Relaxed crystal structures

Y3Ru2Ga9 (Immm), relaxed in r2SCAN:
{"group": "Immm", "cell": {"a": 4.202, "b": 9.408, "c": 12.471}, "sites": [["Y", "2a", 0, 0, 0], ["Y", "4i", 0, 0, 0.3005], ["Ru", "4h", 0, 0.1746, 0.5], ["Ga", "2d", 0.5, 0, 0.5], ["Ga", "8l", 0, 0.2831, 0.1316], ["Ga", "8l", 0, 0.3638, 0.347]]}

YPtGa5 (P4/mmm), relaxed in r2SCAN:
{"group": "P4/mmm", "cell": {"a": 4.348, "c": 6.816}, "sites": [["Y", "1a", 0, 0, 0], ["Pt", "1b", 0, 0, 0.5], ["Ga", "1c", 0.5, 0.5, 0], ["Ga", "4i", 0, 0.5, 0.2976]]}

Y4Ir7Ga6 (Im-3m), relaxed in r2SCAN:
{"group": "Im-3m", "cell": {"a": 8.366}, "sites": [["Y", "8c", 0.25, 0.25, 0.25], ["Ir", "2a", 0, 0, 0], ["Ir", "12d", 0.25, 0, 0.5], ["Ga", "12e", 0.3151, 0, 0]]}

YZrGa3 (Immm), relaxed in r2SCAN:
{"group": "Immm", "cell": {"a": 4.164, "b": 4.039, "c": 23.819}, "sites": [["Y", "4j", 0.5, 0, 0.3005], ["Zr", "4i", 0, 0, 0.0806], ["Ga", "2b", 0, 0.5, 0.5], ["Ga", "2d", 0.5, 0, 0.5], ["Ga", "4i", 0, 0, 0.4023], ["Ga", "4j", 0.5, 0, 0.1695]]}

Y3Au4Ga7 (Immm), relaxed in r2SCAN:
{"group": "Immm", "cell": {"a": 4.284, "b": 9.95, "c": 12.61}, "sites": [["Y", "2a", 0, 0, 0], ["Y", "4i", 0, 0, 0.3124], ["Ga", "4h", 0, 0.2008, 0.5], ["Ga", "2d", 0.5, 0, 0.5], ["Ga", "8l", 0, 0.2796, 0.1423], ["Au", "8l", 0, 0.363, 0.341]]}
